Relaxed structures from a DFT study of the aqueous cleavage of the Ga-O bond of Ga(OH)2(H2O)-OSn(OH)3 (a cluster model of an oxide of In, Ga, Zn or Sn, such as IGZO or ITO) by water; 3 further explicit waters, hydrolysis

They can include metastable forms and fragments. Learned potentials proposed many of the starting structures.

The reactants' complex (1 Ga, 15 H, 11 O and 1 Sn atoms, singlet), relaxed in B3LYP-D4 in a continuum of water:
28
pbc="F F F"
O 2.609 0.758 -0.702
Sn 1.024 -0.172 -1.518
O 0.355 -1.903 -0.759
O -0.277 0.807 -2.716
O -0.06 0.911 0.023
Ga -1.874 0.468 0.532
O -2.21 -1.289 0.023
O -2.981 1.726 1.292
O -2.482 1.173 -1.351
O 2.86 0.214 1.949
O 0.917 -1.732 1.977
O -1.199 -0.25 2.361
O 2.19 -0.966 -2.978
H 3.422 0.536 -1.185
H -0.601 -1.795 -0.51
H -0.233 0.491 -3.633
H -2.766 -1.324 -0.769
H -2.98 1.669 2.259
H -1.723 1.081 -2.004
H 0.504 1.01 0.807
H 2.604 1.012 2.435
H 2.811 0.466 0.991
H 1.643 -1.061 2.02
H 0.806 -1.903 1.011
H -0.378 -0.841 2.264
H -0.962 0.442 3
H 1.706 -1.641 -3.48
H -2.724 2.113 -1.34

The products' complex (1 Ga, 15 H, 11 O and 1 Sn atoms, singlet), relaxed in B3LYP-D4 in a continuum of water:
28
pbc="F F F"
O 0.019 -2.507 -0.379
Sn -0.025 -1.873 1.535
O -1.43 -2.431 2.835
O 1.17 -0.291 1.938
O -1.426 -0.399 0.798
Ga 0.191 2.507 -0.381
O -0.864 2.102 1.096
O 0.924 4.181 -0.218
O 1.546 1.139 -0.192
O 1.407 -0.784 -1.946
O -1.958 -0.195 -1.766
O -0.546 2.066 -2.023
O 1.204 -3.295 2.302
H 0.443 -3.379 -0.433
H -2.235 -1.903 2.708
H 1.98 -0.581 2.39
H -1.651 2.665 1.162
H 1.345 4.468 -1.042
H 1.456 0.616 0.674
H -1.223 0.581 1.001
H 0.842 -0.523 -2.689
H 0.871 -1.444 -1.429
H -1.623 -0.42 -0.193
H -1.518 -0.879 -2.293
H -1.024 2.806 -2.425
H -1.447 0.644 -1.943
H 2.055 -3.307 1.835
H 1.515 0.436 -0.923
